Relaxed structures from a DFT study of Ge on Si's site at the stacking fault on (0001) in TaSi2 (P6222)

They can include metastable forms and reference structures, such as a clean host or a free molecule. Learned potentials proposed many of the starting structures, and made any amorphous part.

A guest at one site (GeSi95Ta48), relaxed in r2SCAN:
144
Lattice="9.5525 0 0 -4.7762 8.2727 0 -1.1941 2.0682 26.3505" pbc="T T T"
Si 1.135 0.655 1.038
Si 5.911 0.655 1.038
Ta -1.194 2.069 1.038
Ta 3.582 2.069 1.038
Si 1.254 3.482 1.037
Si 6.03 3.482 1.038
Si -1.254 4.792 1.037
Si 3.523 4.792 1.037
Ta -3.582 6.205 1.038
Ta 1.194 6.205 1.038
Si -1.134 7.619 1.037
Si 3.642 7.619 1.037
Si -0.001 1.31 3.223
Si 4.776 1.31 3.224
Si 2.389 2.826 3.223
Si 7.165 2.826 3.224
Ta 0 4.136 3.223
Ta 4.776 4.136 3.223
Si -2.388 5.447 3.224
Si 2.388 5.447 3.223
Si 0.001 6.963 3.224
Si 4.777 6.963 3.223
Ta -2.388 8.273 3.223
Ta 2.388 8.272 3.223
Si 3.64 0.654 5.41
Si 8.417 0.654 5.411
Ta 1.193 2.069 5.406
Ta 5.97 2.069 5.407
Si -1.253 3.483 5.41
Si 3.523 3.482 5.411
Si 1.253 4.793 5.408
Si 6.029 4.792 5.41
Ta -1.194 6.205 5.407
Ta 3.582 6.205 5.406
Si -3.641 7.618 5.41
Si 1.135 7.619 5.411
Si 1.132 0.659 7.594
Si 5.91 0.659 7.597
Ta -1.195 2.068 7.597
Ta 3.583 2.068 7.598
Si 1.248 3.48 7.59
Si 6.034 3.476 7.593
Si -1.253 4.796 7.595
Si 3.52 4.797 7.594
Ta -3.583 6.205 7.598
Ta 1.193 6.205 7.599
Si -1.134 7.614 7.596
Si 3.64 7.613 7.596
Si -0.005 1.284 9.778
Si 4.78 1.288 9.782
Si 2.361 2.837 9.754
Si 7.163 2.849 9.781
Ta -0.001 4.135 9.795
Ta 4.785 4.144 9.776
Si -2.383 5.425 9.777
Si 2.387 5.423 9.781
Si -0.001 6.986 9.781
Si 4.775 6.985 9.779
Ta -2.39 8.273 9.794
Ta 2.387 8.271 9.795
Ta 1.18 2.055 11.932
Ta 5.984 2.054 11.938
Ta -1.195 6.204 11.936
Ta 3.581 6.213 11.935
Si -1.204 3.337 11.988
Ge 3.575 3.359 11.985
Si 1.19 4.94 11.994
Si 5.995 4.939 11.981
Si -3.597 7.482 11.988
Si 1.185 7.481 11.988
Si -1.183 9.026 11.989
Si 3.594 9.063 11.989
Si 7.168 1.35 14.228
Si 2.387 1.354 14.224
Si 0 2.78 14.224
Ta 2.381 4.137 14.224
Ta 7.164 4.134 14.208
Si -0.001 5.488 14.229
Si 4.776 5.487 14.225
Si -2.392 6.917 14.226
Si 2.386 6.918 14.227
Ta 0.001 8.271 14.209
Ta 4.776 8.27 14.21
Si 4.792 2.771 14.251
Si -1.217 3.37 16.446
Si 5.995 4.903 16.446
Si -3.606 7.506 16.447
Si 1.172 7.508 16.449
Si -1.17 9.038 16.446
Si 3.608 9.039 16.447
Ta 1.195 2.069 16.495
Ta 5.975 2.066 16.5
Si 3.559 3.371 16.45
Si 1.215 4.906 16.451
Ta -1.194 6.206 16.493
Ta 3.583 6.204 16.493
Si 2.457 2.727 18.645
Si 7.236 2.727 18.647
Ta -0.001 4.137 18.642
Ta 4.777 4.137 18.641
Si -2.456 5.548 18.644
Si 2.32 5.548 18.645
Si 0.069 6.864 18.645
Si 4.846 6.863 18.644
Ta -2.389 8.274 18.641
Ta 2.388 8.274 18.642
Si -4.844 9.684 18.644
Si -0.07 9.683 18.646
Si -0.055 2.721 20.828
Si 4.721 2.722 20.828
Ta -2.387 4.138 20.832
Ta 2.389 4.137 20.832
Si 0.057 5.553 20.828
Si 4.833 5.553 20.828
Si -2.444 6.858 20.828
Si 2.333 6.858 20.828
Ta -4.775 8.274 20.832
Ta 0.001 8.274 20.832
Si -2.331 9.689 20.828
Si 2.445 9.689 20.828
Ta 1.194 2.069 23.02
Ta 5.971 2.069 23.02
Si -1.193 3.379 23.017
Si 3.583 3.379 23.017
Si 1.194 4.895 23.017
Si 5.97 4.896 23.017
Ta -1.194 6.205 23.02
Ta 3.583 6.205 23.02
Si -3.582 7.515 23.016
Si 1.195 7.515 23.017
Si -1.194 9.032 23.017
Si 3.583 9.032 23.017
Si 2.447 2.725 25.203
Si 7.224 2.725 25.203
Ta 0 4.138 25.203
Ta 4.776 4.138 25.203
Si -2.447 5.55 25.203
Si 2.329 5.55 25.203
Si 0.059 6.861 25.203
Si 4.836 6.861 25.203
Ta -2.389 8.274 25.203
Ta 2.388 8.274 25.203
Si -4.835 9.686 25.203
Si -0.059 9.686 25.203

A guest at one site (GeSi95Ta48), relaxed in r2SCAN:
144
Lattice="9.5525 0 0 -4.7762 8.2727 0 -1.1941 2.0682 26.3505" pbc="T T T"
Si 1.134 0.655 1.038
Si 5.91 0.655 1.039
Ta -1.194 2.069 1.039
Ta 3.582 2.069 1.039
Si 1.253 3.482 1.038
Si 6.029 3.482 1.038
Si -1.254 4.792 1.039
Si 3.522 4.792 1.039
Ta -3.583 6.206 1.039
Ta 1.194 6.206 1.039
Si -1.135 7.619 1.038
Si 3.641 7.618 1.038
Si -0.001 1.31 3.225
Si 4.775 1.31 3.225
Si 2.388 2.826 3.225
Si 7.164 2.826 3.225
Ta -0.001 4.136 3.224
Ta 4.776 4.136 3.224
Si -2.389 5.446 3.225
Si 2.387 5.446 3.225
Si 0 6.962 3.224
Si 4.776 6.962 3.225
Ta -2.389 8.272 3.224
Ta 2.387 8.272 3.224
Si 3.64 0.654 5.411
Si 8.416 0.654 5.411
Ta 1.193 2.068 5.407
Ta 5.969 2.069 5.407
Si -1.254 3.482 5.411
Si 3.522 3.482 5.411
Si 1.252 4.791 5.411
Si 6.028 4.791 5.411
Ta -1.195 6.205 5.407
Ta 3.581 6.205 5.407
Si -3.642 7.618 5.412
Si 1.134 7.617 5.411
Si 1.133 0.659 7.596
Si 5.911 0.658 7.594
Ta 3.581 2.068 7.597
Ta 8.357 2.068 7.598
Si 1.253 3.477 7.597
Si 6.029 3.477 7.597
Si -1.255 4.796 7.597
Si 3.522 4.795 7.597
Ta -3.583 6.205 7.6
Ta 1.194 6.204 7.599
Si -1.134 7.613 7.597
Si 3.642 7.613 7.597
Si -0.003 1.285 9.777
Si 4.78 1.289 9.773
Si 2.387 2.849 9.778
Si 7.162 2.849 9.78
Ta 0 4.134 9.794
Ta 4.776 4.135 9.795
Si -2.389 5.423 9.78
Si 2.388 5.422 9.781
Si -0.001 6.985 9.781
Si 4.774 6.984 9.782
Ta -2.39 8.272 9.793
Ta 2.388 8.271 9.793
Ta 1.184 2.073 11.921
Ta 5.97 2.064 11.932
Ta -1.195 6.204 11.933
Ta 3.581 6.202 11.935
Si -1.208 3.343 11.983
Si 3.568 3.339 11.987
Si 1.205 4.927 11.986
Si 5.981 4.928 11.984
Si -3.596 7.479 11.987
Si 1.186 7.477 11.985
Si -1.162 9.057 11.959
Si 3.593 9.066 11.986
Ge 2.395 1.346 14.225
Si 7.164 1.349 14.223
Si -0.02 2.795 14.224
Si 4.8 2.798 14.223
Ta -2.386 4.135 14.206
Ta 2.391 4.151 14.207
Si 0.003 5.493 14.223
Si 4.777 5.489 14.222
Si -2.392 6.881 14.223
Si 2.383 6.92 14.223
Ta 0.014 8.265 14.206
Ta 4.759 8.258 14.207
Si -1.22 3.372 16.449
Si 3.558 3.369 16.444
Si 1.218 4.903 16.445
Si 5.995 4.904 16.447
Si -3.609 7.509 16.445
Si 1.176 7.505 16.446
Si 3.607 9.041 16.445
Ta 1.186 2.077 16.507
Ta 5.973 2.067 16.494
Ta -1.191 6.207 16.493
Ta 3.584 6.205 16.491
Si -1.145 9.028 16.474
Si 2.459 2.728 18.647
Si 7.234 2.728 18.646
Ta 0.001 4.136 18.641
Ta 4.777 4.137 18.64
Si -2.457 5.548 18.644
Si 2.321 5.547 18.644
Si 0.071 6.863 18.645
Si 4.845 6.863 18.643
Ta -2.39 8.274 18.642
Ta 2.388 8.274 18.642
Si -4.848 9.683 18.648
Si -0.063 9.686 18.652
Si -0.056 2.722 20.829
Si 4.72 2.724 20.831
Ta -2.388 4.138 20.832
Ta 2.388 4.138 20.832
Si 0.056 5.553 20.829
Si 4.833 5.553 20.828
Si -2.444 6.858 20.828
Si 2.332 6.858 20.828
Ta -4.776 8.273 20.832
Ta 0.001 8.273 20.833
Si -2.331 9.689 20.828
Si 2.445 9.689 20.829
Ta 1.194 2.069 23.02
Ta 5.97 2.069 23.021
Si -1.194 3.379 23.017
Si 3.582 3.379 23.018
Si 1.194 4.896 23.017
Si 5.97 4.896 23.017
Ta -1.194 6.205 23.02
Ta 3.582 6.205 23.021
Si -3.582 7.515 23.017
Si 1.194 7.515 23.017
Si -1.194 9.032 23.018
Si 3.582 9.032 23.017
Si 2.447 2.725 25.204
Si 7.223 2.725 25.204
Ta -0.001 4.138 25.204
Ta 4.775 4.138 25.204
Si -2.448 5.55 25.204
Si 2.328 5.55 25.204
Si 0.059 6.861 25.204
Si 4.835 6.861 25.204
Ta -2.389 8.274 25.204
Ta 2.387 8.274 25.204
Si -4.836 9.687 25.204
Si -0.06 9.686 25.204

A guest at one site (GeSi95Ta48), relaxed in r2SCAN:
144
Lattice="9.5525 0 0 -4.7762 8.2727 0 -1.1941 2.0682 26.3505" pbc="T T T"
Si 1.134 0.655 1.036
Si 5.91 0.655 1.036
Ta -1.195 2.069 1.037
Ta 3.582 2.069 1.037
Si 1.253 3.482 1.036
Si 6.029 3.483 1.036
Si -1.254 4.792 1.036
Si 3.522 4.792 1.037
Ta -3.583 6.206 1.036
Ta 1.194 6.206 1.037
Si -1.135 7.619 1.036
Si 3.641 7.619 1.036
Si -0.002 1.31 3.223
Si 4.775 1.31 3.223
Si 2.388 2.826 3.222
Si 7.164 2.826 3.223
Ta -0.001 4.136 3.222
Ta 4.775 4.136 3.223
Si -2.389 5.446 3.222
Si 2.387 5.446 3.224
Si 0 6.962 3.223
Si 4.774 6.961 3.221
Ta -2.388 8.273 3.222
Ta 2.387 8.272 3.222
Si 3.641 0.654 5.41
Si 8.415 0.653 5.407
Ta 1.192 2.07 5.404
Ta 5.97 2.068 5.407
Si -1.255 3.486 5.407
Si 3.522 3.481 5.411
Si 1.251 4.791 5.411
Si 6.027 4.79 5.409
Ta -1.195 6.205 5.406
Ta 3.581 6.204 5.407
Si -3.641 7.612 5.403
Si 1.135 7.618 5.411
Si 1.153 0.643 7.57
Si 5.91 0.659 7.599
Ta 3.58 2.067 7.601
Ta 8.345 2.071 7.583
Si 1.253 3.478 7.599
Si 6.024 3.479 7.594
Si -1.255 4.794 7.595
Si 3.519 4.794 7.597
Ta -3.581 6.205 7.598
Ta 1.194 6.204 7.6
Si -1.131 7.611 7.597
Si 3.64 7.612 7.599
Ge 0.001 1.307 9.782
Si 4.777 1.282 9.784
Si 2.401 2.86 9.793
Si 7.148 2.86 9.777
Ta -0.001 4.147 9.798
Ta 4.776 4.138 9.797
Si -2.387 5.425 9.782
Si 2.384 5.426 9.784
Si 4.774 6.948 9.783
Si -0.001 6.986 9.785
Ta -2.375 8.263 9.796
Ta 2.376 8.261 9.801
Ta 5.969 2.066 11.938
Ta -1.195 6.2 11.937
Ta 3.579 6.204 11.939
Ta 1.205 2.074 11.957
Si -1.205 3.342 11.99
Si 3.576 3.344 11.996
Si 1.206 4.927 11.993
Si 5.982 4.929 11.991
Si -3.588 7.478 11.988
Si 1.179 7.476 11.993
Si -1.182 9.065 11.992
Si 3.569 9.055 12.021
Si 2.394 1.351 14.228
Si 7.162 1.354 14.231
Si 0 2.784 14.229
Si 4.776 2.782 14.227
Ta -2.387 4.135 14.209
Ta 2.39 4.136 14.211
Si 0.002 5.488 14.226
Si 4.78 5.489 14.226
Si -2.388 6.918 14.225
Si 2.384 6.918 14.228
Ta -4.774 8.27 14.209
Ta 0.001 8.271 14.212
Si -1.217 3.37 16.446
Si 3.56 3.37 16.446
Si 1.219 4.904 16.445
Si 5.996 4.903 16.445
Si -3.604 7.506 16.446
Si 1.171 7.507 16.447
Si -1.168 9.039 16.446
Si 3.608 9.039 16.446
Ta 1.196 2.069 16.494
Ta 5.972 2.069 16.494
Ta -1.192 6.205 16.493
Ta 3.585 6.205 16.492
Si 2.458 2.727 18.643
Si 7.234 2.727 18.644
Ta 0 4.137 18.639
Ta 4.777 4.137 18.64
Si -2.456 5.548 18.643
Si 2.321 5.548 18.643
Si 0.07 6.864 18.643
Si 4.846 6.864 18.643
Ta -2.388 8.274 18.64
Ta 2.388 8.274 18.64
Si -4.844 9.684 18.643
Si -0.068 9.684 18.644
Si -0.055 2.722 20.826
Si 4.721 2.722 20.827
Ta -2.387 4.138 20.83
Ta 2.389 4.138 20.83
Si 0.057 5.553 20.827
Si 4.834 5.553 20.826
Si -2.444 6.858 20.826
Si 2.333 6.858 20.826
Ta -4.775 8.274 20.83
Ta 0.001 8.274 20.83
Si -2.331 9.689 20.826
Si 2.446 9.689 20.827
Ta 1.194 2.069 23.018
Ta 5.971 2.069 23.018
Si -1.193 3.379 23.015
Si 3.583 3.379 23.015
Si 1.194 4.896 23.015
Si 5.97 4.896 23.015
Ta -1.194 6.205 23.018
Ta 3.582 6.205 23.018
Si -3.582 7.515 23.015
Si 1.195 7.515 23.015
Si -1.194 9.032 23.015
Si 3.582 9.032 23.015
Si 2.447 2.725 25.202
Si 7.223 2.725 25.202
Ta -0.001 4.138 25.202
Ta 4.775 4.138 25.202
Si -2.448 5.55 25.202
Si 2.329 5.55 25.202
Si 0.059 6.861 25.202
Si 4.835 6.861 25.202
Ta -2.389 8.274 25.202
Ta 2.387 8.274 25.202
Si -4.836 9.687 25.202
Si -0.059 9.686 25.202

A guest at one site (GeSi95Ta48), relaxed in r2SCAN:
144
Lattice="9.5525 0 0 -4.7762 8.2727 0 -1.1941 2.0682 26.3505" pbc="T T T"
Si 5.908 0.636 1.03
Si 1.135 0.656 1.039
Ta -1.18 2.064 1.041
Ta 3.569 2.062 1.039
Si 1.251 3.479 1.04
Ge 6.013 3.472 1.038
Si -1.224 4.809 1.039
Si 3.505 4.799 1.047
Ta -3.58 6.22 1.037
Ta 1.193 6.205 1.039
Si -1.139 7.618 1.037
Si 3.643 7.62 1.038
Si 0.003 1.308 3.229
Si 4.774 1.31 3.227
Si 2.389 2.827 3.231
Ta 0 4.135 3.23
Ta 4.766 4.145 3.246
Si -2.39 5.448 3.226
Si 2.382 5.45 3.232
Si 0.001 6.965 3.228
Si 4.777 6.963 3.228
Ta -2.388 8.272 3.227
Ta 2.388 8.275 3.227
Si 7.189 2.817 3.255
Si 3.64 0.655 5.416
Si 8.417 0.654 5.417
Ta 1.192 2.069 5.414
Ta 5.968 2.069 5.415
Si -1.249 3.485 5.424
Si 3.518 3.482 5.421
Si 1.251 4.792 5.418
Si 6.029 4.793 5.419
Ta -1.194 6.205 5.411
Ta 3.582 6.205 5.412
Si -3.641 7.619 5.417
Si 1.134 7.62 5.416
Si 1.133 0.659 7.603
Si 5.909 0.659 7.603
Ta 3.581 2.069 7.605
Ta 8.357 2.068 7.606
Si 1.253 3.478 7.604
Si 6.029 3.478 7.603
Si -1.255 4.798 7.605
Si 3.521 4.797 7.603
Ta -3.583 6.206 7.606
Ta 1.193 6.206 7.605
Si -1.135 7.614 7.602
Si 3.641 7.614 7.603
Si -0.001 1.286 9.786
Si 4.776 1.287 9.786
Si 2.386 2.85 9.787
Si 7.162 2.85 9.787
Ta -0.001 4.136 9.801
Ta 4.775 4.136 9.8
Si -2.389 5.423 9.786
Si 2.387 5.423 9.786
Si -0.002 6.986 9.787
Si 4.774 6.986 9.787
Ta -2.389 8.273 9.8
Ta 2.387 8.273 9.8
Ta 1.193 2.066 11.938
Ta 5.969 2.066 11.938
Ta -1.195 6.202 11.938
Ta 3.581 6.202 11.938
Si -1.205 3.341 11.99
Si 3.571 3.341 11.99
Si 1.205 4.928 11.99
Si 5.981 4.928 11.99
Si -3.594 7.477 11.99
Si 1.183 7.477 11.99
Si -1.183 9.065 11.99
Si 3.593 9.065 11.99
Si 2.391 1.351 14.223
Si 7.167 1.351 14.223
Si -0.002 2.782 14.223
Si 4.774 2.782 14.223
Ta -2.388 4.134 14.206
Ta 2.389 4.134 14.206
Si 0.002 5.487 14.223
Si 4.778 5.487 14.223
Si -2.39 6.918 14.223
Si 2.386 6.918 14.223
Ta -4.776 8.271 14.206
Ta 0 8.271 14.206
Si -1.217 3.369 16.442
Si 3.56 3.369 16.442
Si 1.219 4.903 16.441
Si 5.995 4.903 16.441
Si -3.605 7.506 16.442
Si 1.171 7.506 16.442
Si -1.169 9.039 16.441
Si 3.607 9.039 16.441
Ta 1.196 2.068 16.489
Ta 5.972 2.068 16.489
Ta -1.192 6.204 16.489
Ta 3.584 6.204 16.489
Si 2.458 2.727 18.639
Si 7.234 2.726 18.639
Ta 0 4.137 18.635
Ta 4.776 4.137 18.636
Si -2.456 5.546 18.638
Si 2.32 5.547 18.639
Si 0.07 6.863 18.639
Si 4.846 6.863 18.639
Ta -2.388 8.273 18.635
Ta 2.388 8.273 18.635
Si -4.845 9.683 18.639
Si -0.068 9.682 18.639
Si -0.056 2.721 20.823
Si 4.721 2.72 20.822
Ta -2.387 4.137 20.826
Ta 2.388 4.137 20.826
Si 0.057 5.552 20.823
Si 4.834 5.552 20.822
Si -2.442 6.856 20.821
Si 2.332 6.857 20.822
Ta -4.776 8.273 20.826
Ta 0.001 8.273 20.827
Si -2.331 9.688 20.821
Si 2.445 9.688 20.822
Ta 1.194 2.068 23.014
Ta 5.971 2.069 23.016
Si -1.193 3.379 23.012
Si 3.58 3.374 23.008
Si 1.194 4.894 23.013
Si 5.972 4.895 23.009
Ta -1.193 6.205 23.017
Ta 3.582 6.203 23.013
Si -3.577 7.518 23.005
Si 1.195 7.514 23.013
Si -1.194 9.031 23.01
Si 3.582 9.032 23.011
Si 2.448 2.724 25.198
Si 7.224 2.724 25.201
Ta -0.001 4.138 25.201
Ta 4.778 4.125 25.182
Si -2.446 5.548 25.203
Si 2.328 5.548 25.202
Si 0.061 6.86 25.201
Si 4.839 6.887 25.174
Ta -2.389 8.274 25.198
Ta 2.39 8.273 25.201
Si -4.836 9.69 25.199
Si -0.059 9.679 25.197

A guest at one site (GeSi95Ta48), relaxed in r2SCAN:
144
Lattice="9.5525 0 0 -4.7762 8.2727 0 -1.1941 2.0682 26.3505" pbc="T T T"
Si 1.134 0.655 1.04
Si 5.909 0.655 1.044
Ta -1.194 2.07 1.04
Si 1.252 3.48 1.039
Si 6.03 3.481 1.04
Si -1.256 4.79 1.041
Ta 1.194 6.206 1.043
Ta 5.968 6.204 1.041
Si -1.135 7.612 1.045
Si 3.642 7.623 1.042
Ta 3.579 2.057 1.06
Si 3.519 4.817 1.068
Si -0.001 1.311 3.229
Si 4.778 1.306 3.233
Si 2.386 2.826 3.232
Si 7.164 2.825 3.228
Ta -0.001 4.136 3.227
Ta 4.776 4.134 3.231
Si -2.39 5.445 3.228
Si 2.383 5.449 3.236
Si 0 6.961 3.231
Si 4.777 6.963 3.23
Ta -2.389 8.273 3.228
Ta 2.388 8.271 3.23
Si 3.64 0.654 5.417
Si 8.417 0.654 5.416
Ta 1.193 2.068 5.413
Ta 5.97 2.068 5.413
Si -1.254 3.481 5.416
Si 3.522 3.481 5.417
Si 1.25 4.79 5.419
Si 6.029 4.791 5.417
Ta -1.195 6.204 5.412
Ta 3.582 6.204 5.413
Si -3.641 7.618 5.417
Si 1.134 7.618 5.418
Si 1.133 0.658 7.602
Si 5.91 0.659 7.602
Ta -1.195 2.068 7.604
Ta 3.582 2.068 7.604
Si 1.254 3.476 7.603
Si 6.03 3.476 7.602
Si -1.255 4.795 7.602
Si 3.521 4.795 7.602
Ta -3.583 6.204 7.605
Ta 1.193 6.204 7.605
Si -1.135 7.612 7.602
Si 3.642 7.613 7.602
Si 0 1.286 9.785
Si 4.776 1.286 9.785
Si 2.387 2.849 9.786
Si 7.163 2.849 9.786
Ta -0.001 4.136 9.799
Ta 4.776 4.136 9.799
Si -2.388 5.422 9.784
Si 2.388 5.422 9.785
Si -0.002 6.985 9.786
Si 4.775 6.985 9.786
Ta -2.389 8.272 9.799
Ta 2.388 8.272 9.799
Ta 1.193 2.065 11.936
Ta 5.969 2.065 11.937
Ta -1.195 6.202 11.937
Ta 3.581 6.202 11.937
Si -1.205 3.341 11.989
Si 3.571 3.341 11.989
Si 1.205 4.928 11.989
Si 5.981 4.928 11.989
Si -3.593 7.477 11.989
Si 1.183 7.477 11.989
Si -1.183 9.064 11.989
Si 3.593 9.064 11.989
Si 2.391 1.351 14.222
Si 7.167 1.351 14.222
Si -0.001 2.782 14.222
Si 4.775 2.782 14.222
Ta -2.387 4.135 14.205
Ta 2.389 4.135 14.205
Si 0.003 5.487 14.221
Si 4.779 5.488 14.221
Si -2.389 6.918 14.222
Si 2.387 6.918 14.222
Ta -4.775 8.271 14.205
Ta 0.001 8.271 14.205
Si -1.216 3.37 16.441
Si 3.56 3.37 16.441
Si 1.22 4.903 16.44
Si 5.996 4.903 16.44
Si -3.604 7.507 16.441
Si 1.172 7.507 16.44
Si -1.169 9.04 16.44
Si 3.608 9.04 16.44
Ta 1.196 2.069 16.488
Ta 5.972 2.069 16.488
Ta -1.192 6.205 16.487
Ta 3.584 6.205 16.488
Si 2.458 2.727 18.638
Si 7.234 2.727 18.638
Ta 0 4.137 18.634
Ta 4.777 4.137 18.634
Si -2.456 5.548 18.637
Si 2.321 5.548 18.638
Si 0.07 6.866 18.636
Si 4.846 6.864 18.638
Ta -2.387 8.274 18.635
Ta 2.388 8.274 18.634
Si -4.844 9.684 18.638
Si -0.067 9.684 18.639
Si -0.056 2.721 20.821
Si 4.721 2.722 20.823
Ta -2.387 4.138 20.825
Ta 2.391 4.138 20.824
Si 0.053 5.555 20.815
Si 4.838 5.553 20.818
Si -2.443 6.859 20.82
Si 2.332 6.86 20.819
Ta -4.776 8.274 20.826
Ta 0 8.274 20.827
Si -2.331 9.69 20.823
Si 2.445 9.69 20.822
Ta 1.194 2.071 23.017
Ta 5.97 2.068 23.017
Si -1.197 3.376 23.011
Si 3.584 3.379 23.014
Si 1.17 4.886 22.985
Si 5.97 4.897 23.01
Ta -1.194 6.204 23.014
Ta 3.592 6.214 22.997
Si -3.576 7.519 23.009
Si 1.196 7.517 23.015
Si -1.194 9.034 23.013
Si 3.582 9.032 23.013
Si 2.45 2.706 25.211
Si 7.223 2.725 25.203
Ta -0.015 4.132 25.201
Ta 4.788 4.13 25.203
Si -2.446 5.547 25.202
Ge 2.345 5.54 25.203
Si 0.03 6.878 25.203
Si 4.853 6.869 25.194
Ta -2.388 8.273 25.203
Ta 2.385 8.289 25.205
Si -4.837 9.687 25.203
Si -0.056 9.686 25.204
